Relaxed surfaces of BiLi2Cs (P-3m1)

Miller indices refer to the conventional cell with roughly a = 4.8 Å, c = 13.7 Å. A slab's termination, or an adsorbate's site, needn't be the most stable one. Unless it was free, the lattice is the bulk crystal's, which may come from another functional.

A (0001) slab (2 Bi, 2 Cs and 4 Li atoms), relaxed in r2SCAN+rVV10:
8
Lattice="5.0103 0 0 -2.5051 4.339 0 0 0 25.2356" pbc="T T F"
Cs 0 2.893 8.109
Bi 2.505 1.446 10.545
Li 0 0 10.895
Li 0 2.893 11.808
Li 2.505 1.446 13.428
Li 0 0 14.34
Bi 0 2.893 14.691
Cs 2.505 1.446 17.127
